Relaxed structures from a DFT study of C on Si's site next to interstitial O in SiO2 (P3221)

They can include metastable forms and reference structures, such as a clean host or a free molecule. Learned potentials proposed many of the starting structures, and made any amorphous part.

A periodic cell (CO97Si47, charge +1, net moment 1 μB), relaxed in HSE06:
145
Lattice="-12.4556 4.3147 0 -2.4911 -12.9442 0 7.4733 4.3147 10.9336" pbc="T T T"
Si -6.136 -10.711 0.011
Si -3.7 -6.388 0.01
Si -13.674 -6.35 0.021
Si -6.157 -2.024 0.002
Si -8.656 -6.464 0.1
O -12.198 2.397 0.621
O -7.238 2.468 0.592
O -12.236 -6.09 0.694
O -2.276 -6.125 0.709
O -9.692 -1.811 0.703
O -4.721 -1.772 0.682
O -4.752 -10.421 0.774
O -7.263 -6.272 0.885
O -4.742 -6.937 1.119
O -12.211 -2.454 1.088
O -7.205 -2.539 1.115
O -2.243 -2.541 1.054
O -9.706 1.786 1.143
O -4.748 1.773 1.102
O -2.268 -11.125 1.164
O -9.771 -6.897 1.173
Si -6.203 2.035 1.732
Si -11.2 -6.57 1.832
Si -1.172 -6.535 1.814
Si -8.634 -2.293 1.819
Si -3.65 -2.252 1.777
Si -11.159 2.026 1.797
Si -3.669 -10.81 1.893
Si -6.105 -6.669 1.931
O -11.711 -7.925 2.526
O -9.129 -3.655 2.52
O -4.148 -3.59 2.508
O -6.672 0.722 2.534
O -1.573 -7.909 2.551
O 0.854 -3.636 2.555
O -1.694 0.833 2.71
O -6.506 -8.03 2.752
O -6.11 3.267 2.784
O -11.06 -5.4 2.931
O -1.082 -5.355 2.911
O -8.505 -1.14 2.939
O -3.515 -1.063 2.883
O 1.346 -1.083 2.872
O -3.514 -9.617 2.955
O -5.924 -5.471 2.992
Si -7.651 -8.725 3.629
Si -10.079 -4.336 3.635
Si -7.599 -0.017 3.634
Si -10.165 4.306 3.611
Si -2.533 -8.559 3.671
Si -5.04 -4.294 3.651
Si -0.13 -4.29 3.652
Si -2.653 0.013 3.68
O -3.435 -7.406 4.34
O -6.012 -3.208 4.34
O -1.039 -3.127 4.317
O -8.567 1.054 4.349
O -3.772 1.128 4.307
O 1.364 1.088 4.341
O -10.976 -3.217 4.365
O -8.485 -7.655 4.455
O -9.146 -5.1 4.708
O -6.621 -0.68 4.738
O -9.228 3.58 4.708
O -1.631 -9.311 4.783
O 0.747 -5.025 4.788
O -4.054 -4.898 4.772
O -4.511 3.155 4.792
O -1.83 -0.649 4.879
C -4.388 1.919 5.088
Si -8.749 2.23 5.43
Si -8.638 -6.407 5.484
Si 1.299 -6.376 5.475
Si -3.593 -6.272 5.474
Si -6.16 -2.053 5.457
Si -1.234 -2.041 5.492
Si 1.333 2.252 5.456
O -1.957 3.555 5.873
O -7.203 -6.101 6.133
O 2.78 2.442 6.127
O -7.31 2.514 6.13
O -2.18 -6.049 6.204
O -4.75 -1.778 6.192
O -9.734 -1.749 6.166
O 0.177 -1.737 6.203
O -4.918 1.466 6.159
O -2.282 2.376 6.37
O 0.268 -6.881 6.611
O -4.69 -6.7 6.574
O -2.279 -2.586 6.586
O -7.248 -2.504 6.553
O 2.66 -2.523 6.567
O 0.302 1.78 6.615
O -7.189 6.094 6.627
Si -6.209 1.995 7.161
Si -1.151 -6.59 7.317
Si -6.126 -6.505 7.264
Si -3.687 -2.274 7.304
Si -8.667 -2.239 7.269
Si 1.256 -2.227 7.304
Si 3.82 2.034 7.292
Si -1.037 1.951 7.456
O -1.689 -7.951 7.997
O 3.306 -7.923 7.961
O -4.199 -3.614 8.022
O 0.774 -3.584 8.017
O -6.624 0.676 7.958
O 3.358 0.679 8.035
O -4.054 5.055 7.964
O -1.552 0.582 8.084
O -5.758 3.143 8.158
O -6.096 -5.362 8.394
O 3.936 -5.402 8.391
O -3.495 -1.129 8.425
O 1.43 -1.067 8.408
O 3.906 3.233 8.366
O -1.007 -5.467 8.462
O -0.978 3.122 8.533
Si -4.982 4.279 9.017
Si 2.405 -8.657 9.077
Si -5.15 -4.291 9.13
Si -0.092 -4.339 9.147
Si -7.587 0.012 9.097
Si 2.373 0.019 9.132
Si -2.542 -0.083 9.186
Si -0.101 4.328 9.153
O -6.088 -3.193 9.84
O 3.948 -3.16 9.757
O -3.482 1.042 9.846
O 1.441 1.168 9.779
O -6.025 5.272 9.751
O -1.122 5.405 9.775
O 1.513 -7.574 9.865
O -1.043 -3.288 9.907
O 5.86 3.514 10.113
O -4.07 3.576 10.135
O -4.23 -5.015 10.238
O 0.893 -5.03 10.222
O -6.681 -0.669 10.241
O -1.627 -0.774 10.316
O 3.238 -0.696 10.294
O 0.835 3.696 10.305
Si 6.308 2.153 10.843
Si -3.631 2.241 10.918
Si -1.231 6.557 10.899

A periodic cell (CO97Si47), relaxed in HSE06:
145
Lattice="-12.4556 4.3147 0 -2.4911 -12.9442 0 7.4733 4.3147 10.9336" pbc="T T T"
Si -13.649 -6.397 0.007
Si -3.66 -6.398 0.023
Si -11.173 -2.111 0.011
Si -1.107 -1.994 0.106
O -4.756 -10.353 0.736
O -2.236 -6.157 0.731
O -7.247 -6.136 0.68
O -9.728 -1.83 0.662
O -4.738 -1.803 0.688
O -7.196 2.621 0.714
O -12.241 -6.25 0.783
O -12.183 2.636 0.89
O -9.721 -6.983 1.019
O -2.303 -11.141 1.087
O -4.745 -6.823 1.135
O -7.235 -2.519 1.11
O -9.682 1.829 1.075
O -4.738 1.823 1.078
O -12.197 -2.541 1.177
O -2.226 -2.457 1.172
Si -3.692 -10.851 1.837
Si -11.104 -6.756 1.812
Si -6.179 -6.557 1.811
Si -8.671 -2.275 1.797
Si -3.678 -2.226 1.829
Si -6.146 2.079 1.809
Si -1.16 -6.539 1.866
Si -11.014 2.157 1.901
O -11.427 -8.281 2.389
O -6.66 0.689 2.447
O -6.662 -7.914 2.527
O -9.162 -3.646 2.491
O -4.137 -3.598 2.539
O -1.719 0.749 2.556
O -1.623 -7.856 2.666
O -11.505 0.825 2.657
O -3.499 -9.697 2.942
O -10.895 -5.605 2.928
O -6.057 -5.372 2.899
O -1.002 -5.283 2.861
O -8.554 -1.096 2.897
O -3.609 -1.043 2.924
O -5.981 3.175 2.98
O -10.676 3.292 3.021
C -9.755 4.23 3.407
Si -10.056 -4.399 3.606
Si -5.104 -4.296 3.627
Si -7.611 0.026 3.573
Si -7.567 -8.622 3.654
Si -2.588 -8.618 3.705
Si -0.042 -4.268 3.662
Si -2.662 0.037 3.654
O 2.035 1.107 3.718
O -8.523 1.183 4.229
O -11.025 -3.318 4.311
O -6.032 -3.175 4.317
O -3.568 -7.555 4.413
O -8.525 -7.542 4.362
O -0.975 -3.197 4.41
O -3.592 1.126 4.392
O -9.023 3.784 4.482
O 0.843 -5.091 4.724
O -9.09 -5.011 4.744
O -4.204 -5.024 4.75
O -6.709 -0.66 4.721
O -1.674 -9.352 4.816
O -1.744 -0.699 4.75
O 1.147 0.911 4.806
O -4.107 3.674 4.766
Si -8.703 2.388 5.283
Si 1.292 -6.469 5.426
Si -6.202 -2.018 5.425
Si -8.648 -6.377 5.47
Si -3.703 -6.364 5.489
Si -1.247 -2.036 5.488
Si -3.716 2.296 5.496
Si 1.244 2.313 5.685
O -7.348 2.617 6.137
O -7.233 -6.125 6.193
O -2.271 -6.083 6.171
O -9.768 -1.878 6.182
O -4.801 -1.719 6.158
O -2.302 2.516 6.235
O 2.593 -2.34 6.319
O 0.079 -1.681 6.312
O 2.715 2.569 6.27
O 0.192 -6.935 6.507
O -2.358 -2.568 6.524
O -7.257 -2.517 6.534
O -4.746 -6.816 6.63
O -4.848 1.903 6.574
O -7.242 6.128 6.577
O 0.208 1.962 6.851
Si 1.28 -2.202 7.237
Si -6.18 -6.59 7.322
Si -1.195 -6.607 7.253
Si -8.659 -2.276 7.282
Si -3.751 -2.261 7.255
Si 3.821 2.07 7.336
Si -6.28 2.162 7.268
Si -1.287 2.121 7.418
O -4.272 -3.629 7.923
O 0.899 -3.631 7.897
O -1.721 -7.964 7.953
O -9.082 -3.64 8.023
O 3.346 0.695 8.021
O -6.722 0.785 7.984
O -4.173 4.982 8.009
O -1.737 0.725 8.069
O -0.971 -5.449 8.353
O 3.955 -5.416 8.38
O -3.568 -1.144 8.402
O 1.516 -1.141 8.423
O -6.146 3.318 8.395
O -6.067 -5.461 8.468
O 4.007 3.191 8.48
O -1.222 3.294 8.521
Si -0.04 -4.318 9.023
Si -5.129 -4.317 9.101
Si -7.571 -0.002 9.11
Si -2.657 -0.046 9.142
Si 2.422 -0.02 9.132
Si -5.118 4.322 9.138
Si -0.14 4.331 9.122
Si 2.45 -8.63 9.158
O -0.985 -3.206 9.706
O 1.502 -7.518 9.831
O -6.07 -3.229 9.814
O 1.457 1.057 9.839
O -0.976 5.498 9.83
O 3.928 -3.266 9.868
O -3.627 1.005 9.872
O -5.919 5.469 9.936
O 0.875 -4.991 10.167
O -4.127 -4.943 10.2
O -6.589 -0.706 10.192
O -1.704 -0.743 10.235
O 3.368 -0.712 10.24
O -4.206 3.535 10.204
O 0.822 3.587 10.182
O 5.886 3.664 10.292
Si 1.33 -6.34 10.917
Si -1.176 -2.118 10.88
Si 1.31 2.241 10.922
Si -1.132 6.657 10.927

A periodic cell (CO97Si47, charge +1, net moment 1 μB), relaxed in DD-r2SCAN (41.7% exact exchange):
145
Lattice="-12.2604 4.2471 0 -2.4521 -12.7414 0 7.3562 4.2471 10.7833" pbc="T T T"
Si -6.026 -10.508 0.013
Si -3.62 -6.256 0.012
Si -13.438 -6.219 0.024
Si -6.044 -1.963 -0.001
Si -8.503 -6.328 0.098
O -7.072 2.436 0.548
O -11.985 -5.988 0.644
O -2.176 -6.009 0.647
O -4.596 -1.728 0.628
O -11.958 2.383 0.581
O -4.622 -10.244 0.722
O -9.482 -1.774 0.653
O -7.088 -6.168 0.821
O -7.038 -2.487 1.141
O -2.157 -2.499 1.078
O -11.96 -2.416 1.111
O -4.621 1.744 1.128
O -2.175 -10.934 1.192
O -9.559 -6.783 1.204
O -4.601 -6.81 1.155
O -9.506 1.775 1.159
Si -3.58 -2.231 1.75
Si -6.089 1.977 1.708
Si -11.005 -6.485 1.807
Si -1.133 -6.448 1.78
Si -8.481 -2.274 1.796
Si -10.967 1.985 1.773
Si -3.594 -10.654 1.87
Si -5.99 -6.577 1.908
O -11.545 -7.839 2.45
O -9.007 -3.635 2.444
O -4.113 -3.57 2.425
O -1.581 -7.821 2.461
O -11.442 0.634 2.476
O -6.59 0.658 2.45
O -1.688 0.778 2.622
O -6.418 -7.939 2.68
O -6.035 3.164 2.794
O -10.912 -5.352 2.931
O -1.08 -5.314 2.91
O -8.401 -1.161 2.943
O -3.487 -1.086 2.886
O 1.305 -1.1 2.877
O -3.486 -9.502 2.966
O -5.864 -5.411 2.994
Si -7.546 -8.593 3.588
Si -2.516 -8.411 3.616
Si -9.945 -4.261 3.584
Si -4.99 -4.214 3.597
Si -0.146 -4.219 3.6
Si -7.51 -0.01 3.582
Si -2.629 0.012 3.633
Si -10.028 4.25 3.564
O -3.399 -7.239 4.246
O -5.942 -3.104 4.245
O -1.045 -3.045 4.226
O -8.459 1.094 4.241
O -3.721 1.148 4.221
O 1.324 1.129 4.241
O -10.827 -3.12 4.267
O -8.362 -7.495 4.369
O -1.611 -9.102 4.746
O -9.018 -4.969 4.68
O -4.008 -4.765 4.734
O -6.545 -0.614 4.715
O -9.105 3.581 4.691
O 0.732 -4.895 4.755
O -1.804 -0.602 4.84
O -4.444 3.139 4.776
C -4.303 1.908 5.04
Si -8.484 -6.275 5.414
Si 1.3 -6.244 5.4
Si -3.516 -6.132 5.396
Si -6.049 -1.984 5.385
Si -1.195 -1.987 5.416
Si -8.596 2.228 5.356
Si 1.328 2.257 5.377
O -1.911 3.539 5.796
O -7.041 -5.984 6.023
O -9.526 -1.714 6.045
O 2.781 2.417 6.011
O -7.145 2.482 6.006
O -2.091 -5.935 6.079
O -4.623 -1.731 6.065
O 0.229 -1.709 6.08
O -4.792 1.439 6.108
O -2.218 2.348 6.239
O -4.564 -6.574 6.521
O -7.079 -2.454 6.512
O -2.193 -2.538 6.532
O 2.674 -2.481 6.517
O 0.334 1.772 6.544
O 0.315 -6.76 6.555
O -7.031 6.009 6.574
Si -6.099 1.944 7.067
Si -1.117 -6.497 7.214
Si -6.01 -6.414 7.168
Si -3.615 -2.251 7.201
Si -8.514 -2.222 7.174
Si 1.255 -2.214 7.205
Si 3.772 1.989 7.193
Si -1.021 1.907 7.342
O -1.687 -7.855 7.844
O -9.025 -3.594 7.809
O -6.556 0.626 7.815
O -4.002 4.934 7.803
O -4.166 -3.588 7.864
O 0.748 -3.572 7.871
O -1.543 0.537 7.933
O 3.281 0.633 7.885
O -5.693 3.057 8.103
O 3.844 -5.36 8.327
O -6.019 -5.322 8.331
O -3.464 -1.145 8.349
O 1.382 -1.088 8.334
O 3.82 3.147 8.294
O -1.015 -5.414 8.385
O -0.996 3.052 8.433
Si -4.921 4.225 8.893
Si 2.339 -8.509 8.953
Si -0.12 -4.261 9.024
Si -5.09 -4.217 9.007
Si -7.498 0.013 8.979
Si 2.312 0.022 9.007
Si -0.129 4.266 9.016
Si -2.524 -0.071 9.058
O 3.857 -3.075 9.601
O 1.395 1.185 9.615
O -5.944 5.252 9.577
O -1.126 5.363 9.609
O 1.461 -7.39 9.677
O -1.058 -3.176 9.722
O -6.013 -3.1 9.676
O -3.445 1.084 9.659
O 5.74 3.521 10.027
O -4.023 3.583 10.042
O -4.164 -4.883 10.128
O 0.842 -4.892 10.139
O -6.588 -0.61 10.136
O -1.624 -0.705 10.217
O 3.176 -0.641 10.183
O 0.801 3.675 10.179
Si 6.226 2.157 10.697
Si -1.191 6.486 10.749
Si -3.552 2.24 10.765

A periodic cell (CO97Si47), relaxed in DD-r2SCAN (41.7% exact exchange):
145
Lattice="-12.2604 4.2471 0 -2.4521 -12.7414 0 7.3562 4.2471 10.7833" pbc="T T T"
Si -13.422 -6.28 0.015
Si -3.589 -6.274 0.028
Si -10.978 -2.048 0.021
Si -1.082 -1.935 0.109
O -7.08 -6.036 0.635
O -9.524 -1.804 0.634
O -4.614 -1.763 0.645
O -4.632 -10.204 0.681
O -12.001 -6.162 0.741
O -2.149 -6.057 0.679
O -7.037 2.568 0.669
O -11.947 2.607 0.844
O -2.22 -10.977 1.118
O -9.512 -6.875 1.058
O -7.067 -2.474 1.148
O -9.484 1.782 1.097
O -4.614 1.79 1.115
O -4.617 -6.719 1.168
O -11.955 -2.504 1.201
O -2.148 -2.421 1.201
Si -3.627 -10.718 1.813
Si -10.91 -6.667 1.801
Si -6.067 -6.482 1.791
Si -1.13 -6.469 1.84
Si -8.514 -2.258 1.79
Si -3.611 -2.216 1.808
Si -6.038 2.023 1.794
Si -10.829 2.102 1.879
O -11.257 -8.176 2.363
O -9.019 -3.626 2.445
O -6.57 0.639 2.396
O -6.577 -7.841 2.453
O -4.104 -3.589 2.463
O -1.72 0.679 2.482
O -1.63 -7.796 2.572
O 0.899 -3.469 2.589
O -3.487 -9.6 2.947
O -10.746 -5.537 2.927
O -5.99 -5.339 2.909
O -1.018 -5.259 2.876
O -8.442 -1.109 2.907
O -3.584 -1.078 2.935
O -5.922 3.093 2.978
O -10.51 3.202 3.02
C -9.62 4.163 3.378
Si -7.51 0.027 3.54
Si -7.478 -8.485 3.605
Si -9.923 -4.321 3.57
Si -5.051 -4.234 3.581
Si -0.083 -4.2 3.621
Si -2.654 0.033 3.611
O 1.953 1.091 3.643
Si -2.579 -8.497 3.65
O -10.88 -3.211 4.219
O -5.963 -3.094 4.229
O -8.404 1.203 4.152
O -8.413 -7.37 4.26
O -3.532 -7.403 4.314
O -1.016 -3.105 4.307
O -3.566 1.156 4.289
O -8.906 3.768 4.469
O 0.796 -4.957 4.72
O -8.987 -4.888 4.739
O -4.151 -4.905 4.723
O -6.617 -0.613 4.704
O -1.754 -0.641 4.743
O 1.089 0.911 4.721
O -4.077 3.661 4.746
O -1.667 -9.18 4.778
Si -8.539 2.377 5.229
Si -8.501 -6.255 5.404
Si 1.285 -6.335 5.362
Si -3.628 -6.246 5.414
Si -6.086 -1.97 5.361
Si -1.217 -1.98 5.42
Si -3.642 2.283 5.423
Si 1.235 2.284 5.612
O -2.184 -5.996 6.05
O -4.666 -1.704 6.042
O -7.161 2.588 6.022
O -7.072 -6.027 6.079
O -9.56 -1.838 6.06
O -2.209 2.476 6.106
O 2.718 2.511 6.139
O 0.148 -1.664 6.164
O 2.63 -2.303 6.311
O 0.246 -6.828 6.474
O -7.088 -2.48 6.495
O -2.256 -2.521 6.507
O -4.709 1.864 6.538
O -7.077 6.013 6.534
O -4.623 -6.713 6.576
O 0.251 1.928 6.805
Si 1.279 -2.191 7.149
Si -6.066 -6.509 7.226
Si -1.162 -6.528 7.162
Si -8.507 -2.263 7.188
Si -3.674 -2.25 7.172
Si 3.773 2.005 7.237
Si -6.154 2.104 7.18
Si -1.253 2.061 7.316
O -1.715 -7.883 7.814
O -4.216 -3.617 7.793
O 0.859 -3.612 7.767
O -6.633 0.728 7.842
O -8.971 -3.627 7.878
O 3.262 0.636 7.878
O -1.731 0.666 7.919
O -4.122 4.864 7.872
O -0.99 -5.4 8.284
O 3.871 -5.374 8.313
O -3.549 -1.163 8.34
O -6.06 3.22 8.332
O -5.989 -5.413 8.39
O 1.448 -1.158 8.357
O 3.912 3.098 8.396
O -1.23 3.202 8.437
Si -0.073 -4.249 8.909
Si 2.373 -8.496 9.032
Si -5.072 -4.25 8.985
Si -7.475 -0.003 8.993
Si -2.643 -0.043 9.024
Si 2.348 -0.02 9.016
Si -5.055 4.26 9.025
Si -0.169 4.264 8.997
O -1.002 -3.115 9.544
O -6.002 -3.138 9.644
O -0.995 5.457 9.644
O 1.436 -7.362 9.652
O 3.84 -3.172 9.697
O -3.589 1.048 9.699
O 1.405 1.086 9.676
O -5.853 5.431 9.762
O 0.828 -4.871 10.076
O -4.09 -4.824 10.113
O -6.506 -0.654 10.101
O -1.706 -0.69 10.144
O 3.285 -0.658 10.145
O -4.151 3.54 10.128
O 0.778 3.579 10.091
O 5.756 3.652 10.191
Si -1.144 -2.06 10.739
Si 1.315 -6.223 10.77
Si 1.302 2.236 10.782
Si -1.104 6.569 10.779

A periodic cell (CO97Si47, charge +1, net moment 1 μB), relaxed in r2SCAN:
145
Lattice="-12.2978 4.2601 0 -2.4596 -12.7802 0 7.3787 4.2601 10.8319" pbc="T T T"
Si -6.041 -10.528 0.01
Si -3.619 -6.264 0.009
Si -13.467 -6.229 0.025
Si -8.524 -6.335 0.092
O -7.066 2.455 0.532
O -11.99 -5.998 0.628
O -2.149 -6.012 0.621
O -9.483 -1.772 0.633
O -4.582 -1.726 0.605
O -11.966 2.41 0.564
O -4.607 -10.265 0.693
O -7.078 -6.175 0.786
O -2.135 -2.51 1.117
O -11.968 -2.445 1.142
O -2.152 -10.981 1.216
O -9.556 -6.815 1.233
O -4.581 -6.836 1.181
O -7.031 -2.503 1.169
O -4.608 1.742 1.157
O -9.508 1.772 1.186
Si -6.1 1.97 1.718
Si -11.027 -6.517 1.817
Si -1.13 -6.481 1.787
Si -8.5 -2.291 1.804
Si -3.589 -2.248 1.761
Si -10.994 1.982 1.781
Si -3.599 -10.703 1.871
Si -6.001 -6.604 1.909
O -11.579 -7.895 2.438
O -1.605 -7.875 2.442
O -9.037 -3.675 2.434
O -4.132 -3.612 2.413
O -6.613 0.624 2.436
O -11.483 0.607 2.46
O -1.698 0.737 2.592
O -6.438 -7.99 2.664
O -6.078 3.151 2.835
O -1.102 -5.354 2.947
O -3.535 -1.109 2.929
O 1.291 -1.124 2.918
O -3.522 -9.561 3.003
O -10.961 -5.391 2.972
O -5.911 -5.442 3.025
O -8.452 -1.183 2.979
Si -7.58 -8.614 3.601
Si -2.542 -8.442 3.629
Si -9.986 -4.272 3.602
Si -5.021 -4.229 3.612
Si -0.157 -4.232 3.614
Si -7.545 -0.012 3.598
Si -2.649 0.009 3.645
Si -10.066 4.263 3.582
O -3.438 -7.249 4.242
O -5.987 -3.099 4.241
O -1.071 -3.038 4.22
O -8.505 1.118 4.234
O -3.732 1.194 4.204
O 1.31 1.153 4.237
O -10.886 -3.107 4.259
O -8.409 -7.487 4.357
O -9.049 -4.944 4.735
O -9.134 3.623 4.741
O -1.613 -9.1 4.782
O 0.735 -4.876 4.799
O -4.03 -4.756 4.773
O -6.575 -0.591 4.759
O -4.468 3.186 4.84
O -1.813 -0.577 4.88
C -4.306 1.934 5.072
Si -8.503 -6.278 5.441
Si 1.31 -6.25 5.423
Si -3.524 -6.144 5.419
Si -6.065 -1.984 5.409
Si -1.192 -1.983 5.437
Si -8.616 2.245 5.382
Si 1.34 2.277 5.397
O -1.89 3.588 5.834
O -7.035 -5.994 6.03
O 2.817 2.439 6.015
O -7.144 2.5 6.019
O -2.07 -5.945 6.078
O -9.527 -1.711 6.05
O -4.611 -1.73 6.068
O 0.257 -1.703 6.081
O -4.779 1.426 6.152
O -2.216 2.354 6.243
O 0.343 -6.788 6.605
O -4.549 -6.6 6.581
O -2.172 -2.554 6.581
O -7.073 -2.476 6.568
O 2.708 -2.504 6.567
O 0.361 1.77 6.59
O -7.026 6.016 6.625
Si -6.114 1.936 7.104
Si -1.116 -6.527 7.243
Si -6.022 -6.445 7.205
Si -3.62 -2.268 7.231
Si -8.535 -2.242 7.209
Si 1.263 -2.234 7.235
Si 3.789 1.983 7.225
Si -1.017 1.907 7.377
O -9.059 -3.637 7.822
O -6.579 0.591 7.83
O -4.021 4.919 7.82
O -1.697 -7.908 7.853
O -4.18 -3.629 7.874
O 0.741 -3.615 7.878
O -1.55 0.513 7.945
O 3.282 0.603 7.893
O -5.734 3.043 8.18
O -6.059 -5.358 8.395
O -1.047 -5.45 8.443
O 3.833 -5.399 8.392
O -3.5 -1.163 8.405
O 1.362 -1.116 8.396
O 3.81 3.134 8.356
O -1.023 3.045 8.496
Si -4.95 4.241 8.943
Si 2.33 -8.535 8.995
Si -5.113 -4.23 9.046
Si -7.531 0.009 9.022
Si 2.307 0.018 9.045
Si -0.139 -4.274 9.061
Si -2.545 -0.068 9.096
Si -0.139 4.28 9.055
O 3.85 -3.068 9.622
O 1.377 1.201 9.637
O -5.987 5.291 9.606
O -1.147 5.396 9.633
O 1.433 -7.391 9.691
O -1.092 -3.163 9.735
O -6.047 -3.09 9.695
O -3.478 1.112 9.672
O -4.043 3.628 10.122
O 5.748 3.568 10.105
O -4.174 -4.869 10.196
O 0.833 -4.876 10.207
O -6.608 -0.584 10.206
O 3.185 -0.615 10.247
O 0.803 3.71 10.24
O -1.639 -0.675 10.285
Si 6.249 2.182 10.754
Si -3.558 2.257 10.815
Si 1.323 2.298 10.829
Si -1.185 6.517 10.799

A periodic cell (CO97Si47), relaxed in r2SCAN:
145
Lattice="-12.2978 4.2601 0 -2.4596 -12.7802 0 7.3787 4.2601 10.8319" pbc="T T T"
Si -13.459 -6.286 0.012
Si -3.597 -6.278 0.022
Si -11.003 -2.035 0.023
Si -6.069 -2.001 0
Si -1.086 -1.929 0.101
O -7.076 -6.04 0.62
O -9.525 -1.797 0.622
O -4.603 -1.752 0.625
O -4.622 -10.23 0.661
O -12.012 -6.164 0.72
O -2.13 -6.061 0.65
O -7.036 2.577 0.652
O -11.961 2.629 0.818
O -2.202 -11.021 1.143
O -9.515 -6.902 1.092
O -9.491 1.758 1.114
O -4.603 1.778 1.145
O -4.604 -6.748 1.193
O -11.967 -2.517 1.224
O -7.06 -2.49 1.18
O -2.132 -2.442 1.223
Si -3.635 -10.767 1.82
Si -10.941 -6.689 1.814
Si -6.078 -6.514 1.799
Si -1.133 -6.506 1.84
Si -8.532 -2.274 1.804
Si -3.618 -2.234 1.814
Si -6.052 2.016 1.804
Si -10.862 2.087 1.879
O -11.3 -8.221 2.361
O -6.599 -7.899 2.438
O -9.045 -3.666 2.439
O -4.126 -3.63 2.445
O -6.594 0.613 2.393
O -1.648 -7.864 2.536
O -1.726 0.642 2.467
O -11.42 0.742 2.565
O -1.055 -5.311 2.92
O -3.527 -9.658 2.988
O -10.805 -5.561 2.965
O -6.027 -5.38 2.951
O -8.487 -1.132 2.951
O -3.614 -1.105 2.973
O -5.964 3.087 3.012
O -10.555 3.17 3.063
C -9.666 4.163 3.399
Si -7.511 -8.511 3.62
Si -9.966 -4.329 3.592
Si -5.077 -4.249 3.598
Si -0.11 -4.219 3.635
Si -7.54 0.023 3.565
Si -2.671 0.028 3.627
O 1.926 1.098 3.624
Si -2.601 -8.527 3.658
O -10.934 -3.194 4.217
O -6.004 -3.09 4.228
O -8.45 1.215 4.162
O -8.456 -7.371 4.253
O -3.561 -7.404 4.3
O -1.06 -3.1 4.293
O -3.594 1.178 4.279
O -8.942 3.803 4.519
O 1.029 0.916 4.746
O -1.669 -9.173 4.813
O -9.025 -4.874 4.789
O -4.159 -4.887 4.766
O 0.788 -4.936 4.769
O -6.631 -0.59 4.754
O -1.765 -0.615 4.794
O -4.095 3.698 4.789
Si -8.552 2.389 5.264
Si -8.52 -6.264 5.429
Si -3.627 -6.255 5.433
Si 1.297 -6.335 5.388
Si -6.091 -1.971 5.39
Si -1.211 -1.979 5.443
Si -3.64 2.298 5.444
Si 1.243 2.3 5.633
O -4.643 -1.711 6.047
O -7.139 2.611 6.025
O -7.066 -6.032 6.084
O -2.158 -6.009 6.051
O -9.555 -1.824 6.059
O 0.196 -1.674 6.143
O -2.18 2.492 6.105
O 2.754 2.523 6.13
O 2.689 -2.325 6.393
O 0.283 -6.851 6.535
O -4.607 -6.744 6.62
O -7.077 -2.498 6.554
O -2.219 -2.534 6.574
O -4.685 1.851 6.591
O -7.07 6.015 6.586
O 0.284 1.939 6.868
Si -1.156 -6.555 7.197
Si -8.526 -2.278 7.219
Si -3.669 -2.267 7.211
Si 1.293 -2.21 7.185
Si -6.156 2.098 7.211
Si -6.073 -6.536 7.255
Si 3.787 1.999 7.262
Si -1.247 2.059 7.348
O -1.718 -7.933 7.829
O -4.218 -3.656 7.815
O 0.856 -3.648 7.791
O -6.655 0.701 7.849
O -9.01 -3.664 7.885
O -1.732 0.641 7.931
O 3.26 0.61 7.885
O -4.132 4.855 7.885
O -1.022 -5.428 8.347
O -6.021 -5.443 8.446
O 3.858 -5.407 8.374
O -3.583 -1.178 8.402
O 1.414 -1.172 8.415
O 3.895 3.091 8.449
O -6.087 3.208 8.393
O -1.258 3.199 8.493
Si -5.095 -4.261 9.028
Si -0.091 -4.259 8.956
Si -7.511 0 9.03
Si -0.183 4.281 9.035
Si 2.36 -8.521 9.066
Si -2.661 -0.036 9.065
Si 2.334 -0.015 9.053
Si -5.076 4.277 9.065
O -1.033 -3.103 9.572
O -1.023 5.501 9.65
O 1.41 -7.365 9.668
O 3.826 -3.157 9.71
O -6.041 -3.125 9.661
O -3.617 1.084 9.714
O 1.383 1.115 9.696
O -5.898 5.47 9.771
O 0.816 -4.857 10.152
O -4.112 -4.809 10.19
O -1.72 -0.659 10.219
O -6.532 -0.623 10.167
O 3.282 -0.628 10.209
O -4.161 3.595 10.205
O 0.769 3.626 10.165
O 5.759 3.694 10.254
Si 1.32 -6.235 10.819
Si -1.144 -2.051 10.794
Si -1.105 6.594 10.825
